Relaxed point defects in CuSbSe (Pnma)

Each is one defect in a periodic cell, named by the atoms that it adds and removes. Nearby atoms may have rearranged, and its site needn't be the most stable one. Unless it was free, the lattice is the bulk crystal's, which may come from another functional.

One interstitial Sb atom (Cu16Sb17Se16, charge +2, atomic moments summing to 0.6 μB), loosely relaxed in r2SCAN+rVV10:
49
Lattice="0 8.1958 -5.8287 0 -8.1958 -5.8287 -12.2533 0 0" pbc="T T T"
Se -2.32 1.091 -10.776
Sb -5.758 0.974 -10.719
Sb -12.218 0.871 -9.692
Se -8.158 0.913 -9.663
Cu -3.881 -3.082 -9.124
Cu -3.893 1.024 -8.998
Cu -8.321 -1.111 -8.401
Cu -8.306 3.089 -8.291
Se -3.954 -5.135 -7.909
Se -3.9 -1.054 -7.851
Sb -0.229 -5.12 -7.807
Se -3.96 3.081 -7.822
Sb -0.327 3.077 -7.764
Sb -0.266 -1.144 -7.678
Se -9.97 -5.136 -6.988
Sb -6.312 -1.021 -6.87
Sb -6.298 -5.134 -6.766
Se -10.057 -0.985 -6.782
Sb -6.326 3.074 -6.755
Se -10.148 3.07 -6.648
Cu -2.246 -5.112 -6.263
Cu -2.28 -1.024 -6.105
Cu -2.282 3.09 -6.116
Cu -2.295 7.215 -6.107
Cu -10.061 -7.334 -5.502
Cu -10.035 -2.981 -5.525
Cu -10.023 1.009 -5.481
Cu -10.028 5.114 -5.461
Se -2.25 -3.118 -4.962
Sb -5.812 -3.022 -4.903
Sb -5.836 0.994 -4.899
Se -2.137 1.03 -4.922
Se -2.14 5.138 -4.926
Sb -5.845 5.158 -4.893
Sb -10.216 -5.154 -4.177
Sb -12.001 1.033 -3.867
Se -8.244 1.045 -3.909
Sb -12.009 5.126 -3.859
Se -8.247 5.116 -3.888
Sb -12.187 -2.9 -3.812
Se -8.192 -2.938 -3.827
Cu -3.898 -3.096 -3.257
Cu -3.876 1 -3.287
Cu -8.133 3.071 -2.693
Cu -8.301 -0.899 -2.567
Se -3.903 -1.047 -2.041
Sb -0.269 -0.85 -1.819
Se -10.053 -1.095 -0.966
Sb -6.301 -1.015 -1.027

One interstitial Sb atom (Cu16Sb17Se16, charge -2, atomic moments summing to 0.7 μB), loosely relaxed in r2SCAN+rVV10:
49
Lattice="0 8.1958 -5.8287 0 -8.1958 -5.8287 -12.2533 0 0" pbc="T T T"
Se -2.202 0.993 -10.642
Sb -11.826 1.054 -9.765
Cu -3.819 -3.058 -9.253
Se -9.078 0.898 -9.142
Cu -3.881 1.057 -8.977
Cu -8.499 -1.172 -8.16
Cu -8.549 3.073 -8.194
Se -4.077 -1.043 -7.958
Sb -0.299 -0.987 -7.851
Se -4.001 3.084 -7.791
Sb -0.177 3.061 -7.794
Sb -0.444 -5.129 -7.706
Sb -5.873 -5.128 -7.403
Se -9.994 -5.11 -6.999
Sb -6.428 -1.115 -6.76
Sb -6.436 3.082 -6.833
Se -10.278 -1.143 -6.561
Se -10.207 3.076 -6.436
Cu -2.323 -1.153 -6.313
Cu -2.294 7.335 -6.303
Cu -2.183 3.082 -6.205
Cu -2.386 -5.136 -5.926
Cu -9.707 -6.996 -5.607
Cu -9.77 -3.244 -5.566
Cu -10.113 0.928 -5.383
Cu -10.125 5.215 -5.373
Sb -5.514 -6.934 -5.179
Sb -5.496 -3.282 -5.223
Se -2.143 0.925 -5.107
Se -2.124 5.232 -5.12
Sb -7.707 -5.087 -4.937
Se -2.21 -3.046 -4.859
Sb -5.905 1.002 -4.915
Sb -5.904 5.148 -4.875
Sb -11.852 -3.114 -3.91
Se -8.289 0.958 -3.831
Sb -12.11 1.057 -3.829
Sb -12.115 5.081 -3.809
Se -8.3 5.179 -3.831
Cu -3.857 0.997 -3.42
Se -9.096 -2.939 -3.28
Cu -3.883 -3.093 -3.178
Cu -8.2 3.069 -2.737
Se -3.169 3.062 -2.391
Cu -8.44 -0.876 -2.308
Se -4.054 -1.013 -2.11
Sb -0.285 -1.044 -2.008
Sb -6.383 -0.927 -0.888
Se -10.253 -0.906 -0.73

One interstitial Se atom (Cu16Sb16Se17, charge +2), loosely relaxed in r2SCAN+rVV10:
49
Lattice="0 8.1958 -5.8287 0 -8.1958 -5.8287 -12.2533 0 0" pbc="T T T"
Se -2.162 1.035 -10.768
Sb -5.814 1.031 -10.627
Sb -12.034 0.992 -9.711
Se -8.164 0.687 -9.506
Cu -3.95 -3.179 -9.061
Cu -3.821 0.997 -9.058
Cu -8.194 3.092 -8.371
Cu -8.285 -1.303 -8.211
Sb -0.539 -5.117 -7.936
Se -3.926 -1.078 -7.882
Sb -0.244 -1.058 -7.781
Se -3.882 3.046 -7.841
Sb -0.151 3.073 -7.791
Se -4.177 -5.145 -7.712
Se -10.316 -5.08 -7.124
Sb -6.252 3.07 -6.784
Sb -6.259 -1.079 -6.744
Se -10.097 -1.018 -6.715
Se -10.018 3.096 -6.734
Sb -6.624 -5.124 -6.635
Cu -2.244 -1.006 -6.201
Cu -2.152 3.088 -6.198
Cu -2.25 7.205 -6.201
Cu -2.373 -5.097 -6.148
Cu -9.981 -7.193 -5.533
Cu -9.962 -3.057 -5.519
Cu -10.093 1.047 -5.507
Cu -10.121 5.128 -5.493
Se -2.283 5.139 -4.965
Se -2.161 -3.058 -4.939
Sb -5.883 1.023 -4.851
Se -2.252 1.025 -4.944
Sb -5.811 -3.083 -4.786
Sb -5.91 5.12 -4.836
Se -9.263 -5.137 -4.626
Sb -12.144 5.129 -3.953
Sb -12.032 -3.041 -3.879
Sb -12.107 1.021 -3.941
Se -8.312 1.042 -3.914
Se -8.352 5.104 -3.902
Se -8.173 -2.746 -3.674
Cu -3.805 -3.098 -3.221
Cu -3.932 1.084 -3.228
Cu -8.366 3.069 -2.701
Cu -8.282 -0.741 -2.393
Se -3.937 -1.02 -2.054
Sb -0.249 -0.985 -1.952
Se -10.096 -1.013 -0.902
Sb -6.268 -0.989 -0.914

One interstitial Se atom (Cu16Sb16Se17, charge -2), loosely relaxed in r2SCAN+rVV10:
49
Lattice="0 8.1958 -5.8287 0 -8.1958 -5.8287 -12.2533 0 0" pbc="T T T"
Sb -5.992 1.174 -10.638
Se -2.256 0.841 -10.53
Sb -12.054 0.742 -9.572
Se -8.392 1.027 -9.617
Cu -3.777 -3.289 -9.074
Cu -4.045 0.956 -8.978
Cu -8.302 -1.015 -8.365
Cu -8.372 3.057 -8.349
Se -4.037 -1.177 -7.867
Sb -0.274 2.981 -7.859
Se -3.96 3.026 -7.762
Se -3.795 -5.219 -7.618
Sb -0.245 -1.295 -7.634
Sb -6.529 -5.071 -6.897
Sb -6.375 3.068 -6.771
Sb -6.365 -1.062 -6.711
Se -10.045 -1.006 -6.739
Se -10.151 3.129 -6.736
Se -9.135 -4.956 -6.571
Se -12.055 -5.265 -6.156
Cu -2.354 -1.188 -6.185
Cu -2.273 7.21 -6.216
Cu -2.167 3.061 -6.135
Cu -2.198 -5.244 -5.864
Cu -10.029 5.279 -5.667
Cu -10.161 -6.931 -5.547
Cu -10.032 1.064 -5.521
Cu -9.769 -2.941 -5.413
Se -2.198 0.91 -5.055
Se -2.11 5.156 -4.983
Sb -5.876 -3.145 -4.826
Sb -5.85 1.059 -4.836
Sb -5.803 5.093 -4.831
Se -2.206 -3.085 -4.74
Sb -12.026 0.787 -3.976
Sb -11.895 5.161 -3.952
Se -8.284 5.282 -4.011
Sb -11.939 -3.144 -3.898
Se -8.288 0.99 -3.876
Se -8.189 -3.006 -3.638
Cu -3.831 1.094 -3.285
Cu -3.957 -3.098 -3.139
Cu -8.493 3.17 -3.031
Sb -0.929 2.989 -2.576
Cu -8.271 -0.948 -2.447
Sb -0.268 -1.106 -1.959
Se -3.996 -0.983 -2.022
Se -10.115 -0.815 -0.959
Sb -6.315 -0.968 -0.834

One interstitial Se atom (Cu16Sb16Se17, charge -4), relaxed in r2SCAN+rVV10:
49
Lattice="0 8.1958 -5.8287 0 -8.1958 -5.8287 -12.2533 0 0" pbc="T T T"
Se -1.987 0.96 -10.481
Sb -6.344 0.18 -9.902
Sb -11.655 1.065 -9.789
Cu -3.75 -2.916 -9.245
Se -8.996 1.064 -9.227
Cu -4.02 1.084 -9.078
Cu -8.322 -1.101 -8.312
Cu -8.32 3.146 -8.221
Sb -0.185 3.07 -7.857
Sb -0.605 -5.033 -7.773
Se -3.893 -0.991 -7.787
Sb -0.119 -0.956 -7.831
Se -4.008 3.149 -7.783
Se -10.073 -5 -7.044
Sb -6.311 -1.123 -6.706
Se -10.076 -1.118 -6.62
Sb -6.362 3.047 -6.631
Se -10.136 3.252 -6.632
Sb -7.125 -5.845 -6.348
Cu -2.155 7.4 -6.275
Cu -2.097 -1.102 -6.237
Cu -2.167 3.148 -6.238
Cu -2.457 -5.177 -5.871
Cu -9.639 -6.938 -5.74
Cu -10.079 1.068 -5.611
Se -4.619 -6.278 -5.548
Cu -10.022 -3.237 -5.44
Cu -9.964 5.299 -5.392
Sb -5.96 -3.435 -5.083
Se -2.053 1.01 -5.092
Se -2.043 5.273 -5.119
Sb -5.713 5.432 -5.082
Sb -5.796 0.952 -4.866
Se -2.276 -3.022 -4.824
Se -8.286 0.978 -4.003
Sb -12.056 -3.05 -3.916
Sb -11.994 1.183 -3.876
Se -8.096 5.135 -3.886
Sb -12.005 5.162 -3.861
Se -8.297 -3.107 -3.806
Cu -3.727 1.058 -3.386
Cu -4.167 -2.982 -3.269
Cu -8.262 3.037 -2.814
Cu -8.338 -1.046 -2.701
Se -3.326 3.194 -2.382
Se -3.923 -0.923 -2.057
Sb -0.156 -0.912 -2.004
Sb -6.415 -0.643 -1.094
Se -9.974 -0.929 -0.954

One interstitial Se atom (Cu16Sb16Se17, charge -1, atomic moments summing to 0.7 μB), loosely relaxed in r2SCAN+rVV10:
49
Lattice="0 8.1958 -5.8287 0 -8.1958 -5.8287 -12.2533 0 0" pbc="T T T"
Se -2.239 0.887 -10.57
Sb -6.002 1.132 -10.621
Sb -12.056 0.753 -9.561
Se -8.404 1.02 -9.614
Cu -3.816 -3.239 -9.11
Cu -4.025 0.973 -9.002
Cu -8.315 -1.013 -8.357
Cu -8.376 3.059 -8.367
Se -4.029 -1.149 -7.878
Se -3.969 3.044 -7.783
Sb -0.245 2.966 -7.803
Se -3.847 -5.173 -7.666
Sb -0.252 -1.308 -7.638
Sb -6.513 -5.083 -6.84
Sb -6.378 3.06 -6.794
Sb -6.362 -1.057 -6.736
Se -10.058 -1.029 -6.727
Se -10.117 3.133 -6.715
Se -9.169 -4.965 -6.588
Cu -2.359 -1.18 -6.194
Cu -2.193 3.056 -6.154
Cu -2.276 7.226 -6.213
Se -11.988 -5.245 -6.145
Cu -2.203 -5.204 -5.893
Cu -10.023 5.268 -5.602
Cu -10.162 -6.94 -5.54
Cu -10.022 1.051 -5.526
Cu -9.789 -2.963 -5.382
Se -2.197 0.91 -5.059
Se -2.133 5.155 -4.999
Sb -5.85 1.048 -4.856
Sb -5.821 5.105 -4.872
Sb -5.876 -3.111 -4.822
Se -2.181 -3.076 -4.757
Sb -12.027 0.785 -3.986
Se -8.265 5.261 -3.973
Sb -11.94 -3.151 -3.853
Se -8.279 0.973 -3.887
Sb -11.948 5.102 -3.941
Se -8.188 -3.003 -3.636
Cu -3.834 1.104 -3.297
Cu -3.937 -3.08 -3.161
Cu -8.403 3.135 -3.004
Sb -0.922 2.935 -2.538
Cu -8.3 -0.95 -2.444
Se -3.985 -0.967 -2.03
Sb -0.263 -1.099 -1.941
Sb -6.321 -0.961 -0.873
Se -10.122 -0.84 -0.922

One interstitial Se atom (Cu16Sb16Se17, charge -3, atomic moments summing to 0.5 μB), relaxed in r2SCAN+rVV10:
49
Lattice="0 8.1958 -5.8287 0 -8.1958 -5.8287 -12.2533 0 0" pbc="T T T"
Se -1.998 0.938 -10.548
Sb -6.441 0.549 -9.95
Sb -11.723 1.066 -9.782
Cu -3.76 -2.975 -9.321
Cu -4.009 1.015 -9.204
Se -9.071 1.113 -9.175
Cu -8.269 -1.041 -8.335
Cu -8.401 3.22 -8.244
Se -3.905 -1.051 -7.889
Sb -0.565 -5.052 -7.779
Sb -0.106 -0.938 -7.819
Se -3.949 3.057 -7.824
Sb -0.2 3.06 -7.829
Se -10.06 -4.94 -6.961
Sb -6.35 2.973 -6.774
Sb -6.284 -1.17 -6.738
Se -10.046 -1.073 -6.62
Se -10.152 3.263 -6.596
Sb -7.078 -5.761 -6.38
Cu -2.127 -1.133 -6.306
Cu -2.15 7.355 -6.313
Cu -2.176 3.098 -6.198
Cu -2.409 -5.15 -5.921
Cu -9.657 -6.876 -5.692
Se -4.539 -6.28 -5.728
Cu -10.041 1.085 -5.539
Cu -10.04 -3.149 -5.392
Cu -9.985 5.32 -5.398
Se -2.058 0.942 -5.102
Sb -5.748 5.158 -5.056
Se -2.014 5.253 -5.146
Sb -6.02 -3.432 -4.967
Se -2.273 -3.023 -4.851
Sb -5.793 0.947 -4.881
Sb -12.069 -3.055 -3.891
Se -8.25 0.996 -3.931
Sb -12.008 1.165 -3.891
Se -8.124 5.175 -3.888
Sb -11.999 5.154 -3.847
Se -8.336 -2.99 -3.725
Cu -3.737 0.992 -3.395
Cu -4.105 -3.055 -3.239
Cu -8.367 3.089 -2.826
Cu -8.269 -0.961 -2.52
Se -3.252 3.149 -2.471
Se -3.959 -0.984 -2.05
Sb -0.135 -0.909 -2.003
Se -9.994 -0.873 -0.884
Sb -6.342 -0.78 -0.876

Cu in place of one Sb atom (Cu17Sb15Se16, charge -2), loosely relaxed in r2SCAN+rVV10:
48
Lattice="0 8.1958 -5.8287 0 -8.1958 -5.8287 -12.2533 0 0" pbc="T T T"
Se -2.082 1.005 -10.874
Sb -5.935 1.036 -10.6
Cu -0.086 1.007 -9.661
Se -8.396 1.039 -9.598
Cu -3.779 0.992 -9.196
Cu -3.89 -3.064 -9.128
Cu -8.329 -1.023 -8.353
Cu -8.313 3.086 -8.336
Sb -0.128 -0.84 -7.963
Sb -0.039 2.882 -8.03
Se -4 -5.12 -7.854
Sb -0.288 -5.113 -7.789
Se -3.861 -1.028 -7.839
Se -3.829 3.024 -7.85
Sb -6.262 3.075 -6.851
Sb -6.39 -5.138 -6.761
Sb -6.3 -1.025 -6.828
Se -10.158 -5.124 -6.676
Se -10.057 -1.033 -6.705
Se -10.03 3.128 -6.676
Cu -2.016 -1.031 -6.285
Cu -1.942 3.068 -6.345
Cu -2.266 -5.103 -6.19
Cu -2.289 7.136 -6.208
Cu -10.051 1.027 -5.479
Cu -10.094 -7.141 -5.411
Cu -10.057 -3.067 -5.445
Cu -10.079 5.143 -5.405
Se -2.168 1.017 -4.972
Se -2.152 5.055 -4.968
Se -2.169 -3.051 -4.942
Sb -5.922 1.034 -4.86
Sb -5.898 5.119 -4.858
Sb -5.915 -3.056 -4.837
Sb -12.029 -3.083 -3.865
Sb -12.049 1.022 -3.877
Se -8.327 -3.046 -3.78
Se -8.338 1.023 -3.789
Sb -12.044 5.142 -3.818
Se -8.3 5.122 -3.794
Cu -3.906 -3.116 -3.276
Cu -3.905 1.027 -3.297
Cu -8.432 -1.009 -2.471
Cu -8.395 3.064 -2.513
Se -4.025 -1.045 -2.032
Sb -0.311 -1.038 -1.977
Sb -6.402 -0.999 -0.921
Se -10.206 -0.972 -0.808

Cu in place of one Sb atom (Cu17Sb15Se16, charge -4), loosely relaxed in r2SCAN+rVV10:
48
Lattice="0 8.1958 -5.8287 0 -8.1958 -5.8287 -12.2533 0 0" pbc="T T T"
Se -2.093 1.019 -10.787
Sb -6.029 0.81 -10.631
Cu -0.019 1.077 -9.667
Se -8.496 1.041 -9.53
Cu -3.896 1.013 -9.208
Cu -4.088 -3.079 -9.056
Cu -8.374 -1.049 -8.337
Cu -8.337 3.082 -8.283
Sb -0.094 2.958 -8.056
Sb -0.068 -0.806 -8.028
Se -4.093 -5.19 -7.869
Sb -0.315 -5.11 -7.897
Se -3.929 3.053 -7.889
Se -3.871 -1.02 -7.823
Sb -6.316 -1.07 -6.838
Sb -6.318 3.076 -6.761
Sb -6.436 -5.261 -6.684
Se -10.071 -1.088 -6.652
Se -10.094 3.086 -6.66
Se -10.272 -5.216 -6.592
Cu -2.009 3.167 -6.442
Cu -2.279 -5.224 -6.308
Cu -1.964 -1.031 -6.343
Cu -2.462 7.116 -5.936
Cu -10.087 5.155 -5.47
Cu -10.098 -7.286 -5.406
Cu -10.056 -3.14 -5.404
Cu -10.052 1.001 -5.449
Se -2.069 -3.145 -5.124
Se -2.086 1.101 -5.132
Se -2.343 4.991 -4.884
Sb -5.889 -3.117 -4.846
Sb -5.902 0.982 -4.843
Sb -6.08 5.189 -4.818
Sb -12.13 5.174 -3.954
Sb -12.06 0.958 -3.868
Se -8.291 -3.07 -3.774
Sb -12.04 -2.986 -3.841
Se -8.317 0.989 -3.765
Se -8.503 5.038 -3.672
Cu -3.793 -3.147 -3.427
Cu -3.796 1.027 -3.426
Se -3.217 -1.057 -2.407
Cu -8.198 -1.038 -2.394
Cu -8.474 2.992 -2.398
Sb -0.477 -1.027 -1.873
Sb -6.08 -1.096 -1.005
Se -10.049 -1.016 -0.909

Cu in place of one Sb atom (Cu17Sb15Se16, charge -1, atomic moments summing to 0.7 μB), loosely relaxed in r2SCAN+rVV10:
48
Lattice="0 8.1958 -5.8287 0 -8.1958 -5.8287 -12.2533 0 0" pbc="T T T"
Se -2.055 0.999 -10.872
Sb -5.948 1.032 -10.604
Se -8.401 1.043 -9.594
Cu -0.104 1.027 -9.628
Cu -3.777 0.999 -9.208
Cu -3.895 -3.077 -9.114
Cu -8.325 -1.027 -8.358
Cu -8.317 3.103 -8.353
Se -3.871 -1.026 -7.854
Sb -0.118 -0.831 -7.918
Sb -0.078 2.872 -7.933
Se -3.852 3.031 -7.861
Se -3.999 -5.133 -7.839
Sb -0.274 -5.094 -7.794
Sb -6.392 -5.138 -6.761
Sb -6.295 -1.019 -6.835
Sb -6.276 3.068 -6.846
Se -10.16 -5.139 -6.68
Se -10.06 -1.035 -6.709
Se -10.037 3.12 -6.687
Cu -2.051 -1.02 -6.276
Cu -2.02 3.08 -6.299
Cu -2.258 -5.105 -6.191
Cu -2.285 7.132 -6.214
Cu -10.049 -3.078 -5.457
Cu -10.051 1.026 -5.483
Cu -10.081 -7.157 -5.416
Cu -10.054 5.151 -5.426
Se -2.187 1.023 -4.956
Se -2.145 -3.053 -4.947
Sb -5.919 1.032 -4.85
Sb -5.897 5.116 -4.857
Se -2.152 5.077 -4.949
Sb -5.896 -3.056 -4.847
Sb -12.019 -3.133 -3.87
Sb -12.06 1.014 -3.89
Sb -12.03 5.177 -3.852
Se -8.312 -3.039 -3.808
Se -8.337 1.038 -3.804
Se -8.299 5.119 -3.799
Cu -3.889 -3.106 -3.279
Cu -3.911 1.017 -3.28
Cu -8.416 -0.999 -2.513
Cu -8.394 3.068 -2.516
Sb -0.285 -1.061 -1.97
Se -4.023 -1.046 -2.024
Sb -6.408 -1.008 -0.93
Se -10.174 -0.976 -0.837

Cu in place of one Sb atom (Cu17Sb15Se16, charge -3, atomic moments summing to 0.7 μB), relaxed in r2SCAN+rVV10:
48
Lattice="0 8.1958 -5.8287 0 -8.1958 -5.8287 -12.2533 0 0" pbc="T T T"
Se -2.082 1.023 -10.767
Sb -6.042 0.824 -10.632
Cu -0.025 1.039 -9.668
Se -8.507 1.046 -9.531
Cu -3.907 1.014 -9.2
Cu -4.08 -3.098 -9.063
Cu -8.369 -1.049 -8.346
Cu -8.347 3.089 -8.286
Sb -0.095 -0.814 -7.963
Sb -0.112 2.913 -8.001
Se -4.077 -5.2 -7.861
Sb -0.296 -5.115 -7.891
Se -3.935 3.058 -7.886
Se -3.889 -1.033 -7.831
Sb -6.317 -1.067 -6.833
Sb -6.322 3.072 -6.765
Sb -6.431 -5.255 -6.697
Se -10.081 -1.064 -6.664
Se -10.11 3.105 -6.66
Se -10.248 -5.211 -6.628
Cu -2.051 3.169 -6.397
Cu -2.27 -5.221 -6.301
Cu -2.019 -1.02 -6.306
Cu -2.481 7.138 -5.955
Cu -10.076 5.194 -5.485
Cu -10.097 -7.268 -5.412
Cu -10.042 -3.139 -5.439
Cu -10.05 1.019 -5.45
Se -2.059 -3.147 -5.123
Se -2.102 1.11 -5.103
Se -2.315 5.025 -4.875
Sb -5.889 -3.119 -4.847
Sb -5.895 0.984 -4.836
Sb -6.072 5.175 -4.821
Sb -12.109 5.199 -3.957
Sb -12.022 -3.047 -3.866
Sb -12.065 0.937 -3.876
Se -8.296 -3.068 -3.79
Se -8.309 0.984 -3.781
Se -8.492 5.041 -3.688
Cu -3.792 -3.15 -3.427
Cu -3.802 1.02 -3.4
Se -3.2 -1.068 -2.414
Cu -8.192 -1.037 -2.411
Cu -8.451 2.987 -2.428
Sb -0.462 -1.069 -1.877
Sb -6.086 -1.087 -1
Se -10.041 -0.991 -0.927

Cu in place of one Se atom (Cu17Sb16Se15, charge +1), loosely relaxed in r2SCAN+rVV10:
48
Lattice="0 8.1958 -5.8287 0 -8.1958 -5.8287 -12.2533 0 0" pbc="T T T"
Se -2.172 1.032 -10.832
Sb -6.582 0.998 -10.044
Sb -11.929 1.024 -9.669
Cu -9.075 1.116 -9.454
Cu -3.933 1.013 -9.213
Cu -3.902 -3.142 -9.05
Cu -8.11 -0.975 -8.58
Cu -8.164 3.187 -8.436
Se -3.846 -1.036 -7.888
Se -3.846 3.058 -7.895
Se -4.051 -5.193 -7.782
Sb -0.256 -5.104 -7.8
Sb -0.112 -1.048 -7.784
Sb -0.137 3.114 -7.806
Se -9.888 -0.956 -6.893
Sb -6.236 -1.039 -6.867
Se -10.082 -5.054 -6.763
Se -9.947 2.983 -6.824
Sb -6.21 3.082 -6.829
Sb -6.428 -5.323 -6.614
Cu -2.276 -5.101 -6.194
Cu -2.132 -1.022 -6.205
Cu -2.137 3.085 -6.209
Cu -2.288 7.173 -6.173
Cu -10.206 -7.191 -5.757
Cu -9.987 -2.973 -5.542
Cu -10.011 0.977 -5.465
Cu -9.945 4.994 -5.497
Sb -5.882 -3.131 -4.912
Se -2.197 -3.057 -4.909
Sb -5.859 1.014 -4.88
Se -2.15 1.024 -4.943
Sb -5.847 5.147 -4.888
Se -2.169 5.103 -4.91
Sb -12.016 -3.035 -3.949
Se -8.266 -3.001 -3.877
Sb -12.025 1.012 -3.87
Sb -11.993 5.096 -3.928
Se -8.262 1.034 -3.847
Se -8.222 5.079 -3.83
Cu -3.884 1.012 -3.272
Cu -3.949 -3.022 -3.227
Cu -8.288 -0.984 -2.535
Cu -8.302 3.042 -2.524
Sb -0.262 -1.052 -1.96
Se -4.055 -0.978 -1.941
Se -10.074 -1.117 -0.943
Sb -6.437 -0.849 -0.765

Cu in place of one Se atom (Cu17Sb16Se15, charge -1), relaxed in r2SCAN+rVV10:
48
Lattice="0 8.1958 -5.8287 0 -8.1958 -5.8287 -12.2533 0 0" pbc="T T T"
Se -2.59 1.023 -10.778
Sb -11.85 1.015 -9.959
Sb -7.116 1.05 -9.841
Cu -4.402 1.032 -9.252
Cu -3.843 -3.065 -9.13
Cu -9.541 1.047 -8.561
Cu -8.193 -1.034 -8.499
Cu -8.193 3.139 -8.457
Sb -0.182 -0.951 -7.97
Sb -0.167 2.993 -7.971
Se -4.024 -5.128 -7.907
Se -3.969 -0.99 -7.908
Se -3.941 3.018 -7.891
Sb -0.253 -5.151 -7.682
Sb -6.309 -1.101 -6.788
Se -10.024 -1.037 -6.838
Se -10.019 3.087 -6.81
Sb -6.271 3.188 -6.766
Sb -6.37 -5.595 -6.685
Se -10.012 -5.146 -6.666
Cu -2.154 -0.988 -6.307
Cu -2.126 3.072 -6.3
Cu -2.376 -5.166 -6.183
Cu -2.406 7.246 -6.207
Cu -10.037 1.01 -5.574
Cu -9.964 -3.077 -5.45
Cu -9.932 5.117 -5.416
Cu -9.442 -7.202 -5.238
Sb -5.854 -3.291 -4.978
Se -2.119 -3.036 -4.989
Se -2.127 1.028 -4.98
Se -2.103 5.099 -4.988
Sb -5.88 1.039 -4.867
Sb -5.798 5.344 -4.938
Sb -11.99 -3 -3.872
Se -8.311 1.014 -3.893
Sb -11.977 5.04 -3.863
Se -8.19 -2.975 -3.832
Sb -12.019 1.009 -3.826
Se -8.145 5.044 -3.805
Cu -3.911 -3.13 -3.346
Cu -3.866 0.988 -3.282
Cu -8.266 -0.966 -2.474
Cu -8.298 3.002 -2.503
Se -4.066 -1.084 -2.077
Sb -0.259 -1.009 -1.85
Se -10.018 -1.018 -0.85
Sb -6.384 -0.504 -0.771

Cu in place of one Se atom (Cu17Sb16Se15, charge -3), relaxed in r2SCAN+rVV10:
48
Lattice="0 8.1958 -5.8287 0 -8.1958 -5.8287 -12.2533 0 0" pbc="T T T"
Se -2.591 1.015 -10.823
Sb -11.621 1.117 -10.118
Sb -6.976 0.987 -9.632
Cu -3.842 -3.198 -9.165
Cu -4.307 0.966 -9.214
Cu -9.468 0.881 -8.603
Cu -8.096 -1.156 -8.484
Cu -8.257 3.084 -8.488
Sb -0.177 -0.819 -8.106
Sb -0.142 3.025 -8.089
Se -4.217 -5.202 -7.95
Se -3.951 -1.087 -7.956
Se -3.942 2.977 -7.9
Sb -0.356 -5.101 -7.629
Se -10.013 -0.907 -6.898
Sb -6.262 -1.306 -6.776
Sb -6.316 3.051 -6.794
Se -10.066 3.165 -6.793
Se -9.809 -4.906 -6.719
Sb -6.855 -5.777 -6.479
Cu -2.116 -0.961 -6.396
Cu -2.083 3.103 -6.381
Cu -2.577 -5.208 -6.282
Cu -2.325 7.243 -6.268
Cu -10.028 1.103 -5.517
Cu -10.032 5.213 -5.457
Cu -9.88 -2.908 -5.408
Se -2.116 -3.062 -5.14
Se -2.077 1.046 -5.06
Sb -5.949 -3.516 -4.952
Se -2.11 5.104 -5.044
Sb -5.764 5.17 -4.988
Cu -9.132 -6.244 -4.895
Sb -5.847 0.89 -4.927
Sb -11.996 -2.933 -3.964
Se -8.251 0.895 -3.881
Se -8.163 5.034 -3.929
Sb -12.016 1.112 -3.791
Sb -12.01 5.041 -3.816
Se -8.184 -2.905 -3.718
Cu -3.886 -3.249 -3.495
Cu -3.828 0.982 -3.359
Cu -8.332 2.98 -2.768
Se -3.865 -1.192 -2.279
Cu -8.03 -1.009 -2.212
Sb -0.175 -0.985 -1.873
Se -9.995 -0.92 -0.832
Sb -5.994 -0.614 -0.727

Sb in place of one Cu atom (Cu15Sb17Se16, charge +2), loosely relaxed in r2SCAN+rVV10:
48
Lattice="0 8.1958 -5.8287 0 -8.1958 -5.8287 -12.2533 0 0" pbc="T T T"
Se -2.225 1.024 -10.791
Sb -5.848 1.031 -10.657
Sb -12.114 0.999 -9.706
Se -8.277 0.993 -9.6
Cu -3.913 -3.076 -9.092
Cu -3.876 1.025 -9.061
Cu -8.297 3.067 -8.393
Cu -8.335 -1.075 -8.333
Se -3.992 -5.135 -7.855
Sb -0.315 -5.139 -7.762
Sb -0.209 -1.055 -7.752
Se -3.915 -1.035 -7.831
Se -3.904 3.076 -7.834
Sb -0.2 3.056 -7.743
Se -10.147 -4.422 -7.029
Se -10.114 6.699 -6.854
Sb -6.361 -5.121 -6.765
Sb -6.313 -0.983 -6.807
Se -10.039 2.999 -6.755
Sb -6.305 3.067 -6.814
Se -10.076 -0.918 -6.707
Cu -2.306 -5.113 -6.176
Cu -2.29 7.176 -6.18
Cu -2.207 -1.001 -6.148
Cu -2.201 3.061 -6.149
Sb -9.914 -7.043 -5.998
Cu -10.049 1.051 -5.41
Cu -10.031 -2.806 -5.267
Cu -10.057 4.858 -5.313
Se -2.169 -3.075 -4.952
Se -2.217 5.128 -4.952
Sb -5.86 -3.041 -4.894
Se -2.165 1.022 -4.888
Sb -5.869 5.13 -4.888
Sb -5.9 1.043 -4.843
Sb -12.072 -3.086 -3.832
Se -8.222 -3.076 -3.793
Sb -12.025 0.996 -3.838
Se -8.312 1.016 -3.806
Sb -12.117 5.058 -3.848
Se -8.242 5.122 -3.811
Cu -3.886 -3.082 -3.274
Cu -3.92 1.018 -3.263
Cu -8.317 -1.028 -2.558
Cu -8.309 3.055 -2.577
Se -3.973 -1.033 -2.036
Sb -0.3 -1.074 -1.939
Sb -6.345 -1.006 -0.956
